Relaxed structures: Fm-3m ZrC(100) on Fm-3m LuS(100)

5 cells of ZrC(100) on 4 of LuS(100), with [031] along [011]; the film is strained by +1.5% and +1.5% in the plane and −0.5% along its normal. The learned potential PET-MAD placed the film on the substrate, for up to three pairs of terminations. DFT then relaxed up to 6 Å on each side of the interface, with the rest of the substrate held and the rest of the film rigid, and the same atoms of each slab alone.

The interface (25 C, 20 Lu, 20 S and 25 Zr atoms), relaxed in r2SCAN+rVV10:
90
Lattice="7.5511 0 0 0 7.5511 0 0 0 38.4" pbc="T T F"
S 1.89 1.886 7.636
S 5.666 1.886 7.636
S 1.89 5.662 7.636
S 5.666 5.662 7.636
Lu 0.002 3.773 7.957
Lu 3.778 3.773 7.957
Lu 0.002 7.548 7.957
Lu 3.778 7.548 7.957
S 0 0.001 10.52
S 3.776 0.001 10.52
Lu 1.888 1.888 10.459
Lu 5.664 1.888 10.459
S 0 3.777 10.52
S 3.776 3.777 10.52
Lu 1.888 5.663 10.459
Lu 5.664 5.663 10.459
Lu 0 0 13.155
Lu 3.776 0 13.155
S 1.888 1.888 13.155
S 5.663 1.888 13.155
Lu 0 3.776 13.155
Lu 3.776 3.776 13.155
S 1.888 5.663 13.155
S 5.663 5.663 13.155
Lu 1.886 1.884 15.789
Lu 5.66 1.887 15.779
Lu 1.872 5.666 15.783
Lu 5.661 5.67 15.781
S 3.769 0.003 15.906
S 7.548 0.005 15.892
S 3.764 3.779 15.901
S 7.547 3.769 15.904
S 5.649 1.909 18.403
S 1.867 5.659 18.411
S 5.655 5.663 18.378
S 1.906 1.883 18.484
Lu 0.115 7.492 18.648
Lu 7.481 3.634 18.741
Lu 3.866 0.127 18.767
Lu 3.629 3.868 18.814
C 4.242 0.93 21.231
C 7.326 2.675 21.228
C 2.893 4.057 21.212
Zr 2.002 1.803 21.337
C 1.157 7.138 21.271
Zr 6.493 0.278 21.515
Zr 5.109 3.327 21.506
Zr 0.509 4.9 21.509
C 5.811 5.576 21.487
Zr 3.553 6.282 21.523
C 2.02 1.815 23.642
C 6.545 0.318 23.679
Zr 4.26 1.054 23.724
Zr 7.336 2.57 23.724
C 5.049 3.299 23.676
Zr 2.78 4.046 23.727
C 0.533 4.834 23.678
C 3.515 6.331 23.681
Zr 1.264 7.124 23.725
Zr 5.801 5.58 23.767
Zr 6.553 0.299 26.041
C 4.288 1.054 26.041
Zr 2.022 1.809 26.041
C 7.308 2.565 26.041
Zr 5.043 3.32 26.041
C 2.778 4.075 26.041
Zr 0.512 4.83 26.041
C 5.798 5.585 26.041
Zr 3.533 6.34 26.041
C 1.267 7.095 26.041
Zr 4.286 1.055 28.35
Zr 7.307 2.566 28.35
Zr 2.776 4.076 28.35
Zr 5.797 5.586 28.35
Zr 1.266 7.096 28.35
C 6.551 0.297 28.385
C 2.02 1.807 28.385
C 5.04 3.318 28.385
C 0.51 4.828 28.385
C 3.53 6.338 28.385
Zr 6.55 0.298 30.624
Zr 2.019 1.809 30.624
Zr 5.04 3.319 30.624
Zr 0.509 4.829 30.624
Zr 3.529 6.339 30.624
C 4.288 1.051 30.694
C 7.309 2.561 30.694
C 2.778 4.071 30.694
C 5.798 5.582 30.694
C 1.268 7.092 30.694

The strained slab of Fm-3m ZrC(100) alone (25 C and 25 Zr atoms), relaxed in r2SCAN+rVV10:
50
Lattice="7.5511 0 0 0 7.5511 0 0 0 22.4" pbc="T T F"
Zr 6.541 0.302 6.609
C 4.275 1.057 6.576
Zr 2.01 1.812 6.609
C 7.296 2.567 6.576
Zr 5.03 3.322 6.609
C 2.765 4.077 6.576
Zr 0.5 4.832 6.609
C 5.785 5.587 6.576
Zr 3.52 6.342 6.609
C 1.255 7.097 6.576
C 6.541 0.301 8.848
C 2.01 1.812 8.848
C 5.03 3.322 8.848
C 0.5 4.832 8.848
C 3.52 6.342 8.848
Zr 4.275 1.057 8.869
Zr 7.296 2.567 8.869
Zr 2.765 4.077 8.869
Zr 5.785 5.588 8.869
Zr 1.255 7.098 8.869
Zr 6.541 0.302 11.201
C 4.275 1.057 11.201
Zr 2.01 1.812 11.201
C 7.296 2.567 11.201
Zr 5.03 3.322 11.201
C 2.765 4.077 11.201
Zr 0.5 4.832 11.201
C 5.785 5.588 11.201
Zr 3.52 6.343 11.201
C 1.255 7.098 11.201
C 6.538 0.3 13.545
Zr 4.274 1.058 13.51
C 2.007 1.81 13.545
Zr 7.294 2.568 13.51
C 5.028 3.32 13.545
Zr 2.764 4.078 13.51
C 0.497 4.83 13.545
Zr 5.784 5.589 13.51
C 3.518 6.341 13.545
Zr 1.253 7.099 13.51
Zr 6.537 0.301 15.784
Zr 2.007 1.811 15.784
Zr 5.027 3.321 15.784
Zr 0.496 4.832 15.784
Zr 3.517 6.342 15.784
C 4.275 1.053 15.854
C 7.296 2.564 15.854
C 2.765 4.074 15.854
C 5.786 5.584 15.854
C 1.255 7.094 15.854
